Relaxed surfaces of V3Si2O8 (P21/c)

Miller indices refer to the conventional cell with roughly a = 5.8 Å, b = 4.8 Å, c = 10.1 Å, beta = 91.0°. A slab's termination, or an adsorbate's site, needn't be the most stable one. Unless it was free, the lattice is the bulk crystal's, which may come from another functional.

A (101) slab (48 O, 12 Si and 18 V atoms, net moment 42 μB), relaxed in r2SCAN:
78
Lattice="4.7661 0 0 0 11.9554 0 0 0 29.89" pbc="T T F"
O 1.413 11.629 7.248
O 1.429 8.893 7.469
Si 2.088 10.314 7.886
O 3.706 10.306 8.05
O 3.699 1.639 8.103
V 0.09 11.933 8.584
V 0.117 8.857 8.818
V 0.08 3.064 9.011
O 1.199 1.496 9.346
O 1.285 10.423 9.42
Si 2.807 1.509 9.47
O 0.967 4.653 9.728
O 0.874 7.329 9.773
O 3.403 0.147 10.117
O 3.296 2.893 10.224
Si 0.285 5.955 10.422
O 3.449 5.899 10.48
O 3.638 9.04 10.526
V 2.372 7.503 11.223
V 2.379 10.675 11.166
V 2.345 4.293 11.269
O 1.086 5.958 11.89
O 1.282 9.097 11.889
Si 4.443 9.082 12.001
O 1.397 2.782 12.246
O 1.428 0.045 12.323
O 3.839 7.704 12.649
O 3.799 10.445 12.609
Si 2.032 1.439 12.923
O 3.64 1.43 13.041
O 3.45 4.588 12.987
V 4.72 3.026 13.687
V 4.72 6.214 13.654
V 4.74 11.797 13.745
O 1.041 4.631 14.338
O 1.221 1.5 14.392
Si 2.649 4.62 14.464
O 0.903 7.558 14.821
O 0.877 10.294 14.768
O 3.26 3.257 15.122
O 3.286 5.994 15.069
Si 0.266 8.931 15.426
O 3.604 0.096 15.498
O 3.424 8.921 15.552
V 2.357 1.754 16.144
V 2.337 7.337 16.236
V 2.337 10.525 16.203
O 1.256 0.166 16.849
O 1.066 8.964 16.903
Si 4.415 0.157 16.967
O 1.455 5.847 17.241
O 1.416 3.106 17.281
O 3.811 1.551 17.567
O 3.78 10.769 17.644
Si 2.06 4.47 17.889
O 3.665 4.454 18.001
O 3.469 7.594 18
V 4.728 9.259 18.621
V 4.762 2.876 18.724
V 4.755 6.049 18.667
O 1.255 4.512 19.363
O 1.066 7.652 19.41
Si 2.668 7.596 19.468
O 0.913 10.659 19.666
O 1.02 1.45 19.773
O 3.257 6.223 20.117
O 3.35 8.899 20.162
Si 0.424 0.087 20.42
O 3.582 0.101 20.544
O 3.668 3.128 20.47
V 2.463 10.487 20.879
V 2.5 4.694 21.072
V 2.473 1.618 21.306
O 1.323 3.245 21.84
O 1.316 11.912 21.787
Si 4.471 3.237 22.004
O 3.812 4.659 22.421
O 3.797 1.922 22.642

A (102) slab (48 O, 12 Si and 18 V atoms, net moment 42 μB), relaxed in r2SCAN:
78
Lattice="4.7661 0 0 0 15.7903 0 0 0 24.6969" pbc="T T F"
O 1.047 7.222 7.272
O 1.336 15.118 7.272
O 3.62 1.377 7.456
O 3.529 9.272 7.456
V 0.001 3.038 7.8
V 2.382 10.934 7.8
O 0.944 4.689 8.22
O 1.439 12.584 8.22
Si 0.346 6.215 8.301
Si 2.037 14.11 8.301
O 3.499 6.198 8.403
O 3.65 14.093 8.403
V 0.01 -0.001 8.474
V 2.373 7.894 8.474
O 1.128 1.688 8.682
O 1.255 9.583 8.682
Si 2.735 1.726 8.788
Si 4.414 9.621 8.788
O 3.259 3.274 9.036
O 3.89 11.169 9.036
V 2.385 4.937 9.643
V 4.764 12.832 9.643
O 1.132 6.688 9.725
O 1.251 14.583 9.725
O 3.339 0.65 9.848
O 3.81 8.545 9.848
O 1.429 3.78 11.053
O 0.955 11.675 11.053
O 3.501 5.693 11.211
O 3.648 13.588 11.211
V 0.002 7.461 11.295
V 2.381 15.356 11.295
O 1.456 1.191 11.972
O 0.927 9.086 11.972
Si 2.07 2.697 12.093
Si 0.314 10.592 12.093
O 3.676 2.737 12.209
O 3.473 10.632 12.209
V 0 4.445 12.348
V 2.383 12.34 12.348
O 1.09 6.152 12.488
O 1.293 14.047 12.488
Si 2.697 6.192 12.604
Si 4.453 14.087 12.604
O 3.31 7.698 12.725
O 3.839 15.593 12.725
V 4.764 1.428 13.402
V 2.385 9.323 13.402
O 1.265 3.196 13.486
O 1.118 11.091 13.486
O 3.338 5.109 13.644
O 3.812 13.004 13.644
O 0.956 0.344 14.849
O 1.427 8.239 14.849
O 3.634 2.201 14.972
O 3.515 10.097 14.972
V 2.381 3.952 15.054
V 0.002 11.847 15.054
O 1.507 5.615 15.66
O 0.876 13.51 15.66
Si 2.031 7.163 15.909
Si 0.352 15.058 15.909
O 3.638 7.201 16.015
O 3.511 15.096 16.015
V 2.393 0.995 16.223
V 4.756 8.89 16.223
O 1.267 2.691 16.294
O 1.116 10.586 16.294
Si 4.42 2.674 16.396
Si 2.729 10.569 16.396
O 3.822 4.2 16.477
O 3.327 12.096 16.477
V 4.765 5.851 16.897
V 2.384 13.746 16.897
O 1.146 7.512 17.241
O 1.237 15.407 17.241
O 3.719 1.667 17.424
O 3.43 9.562 17.424
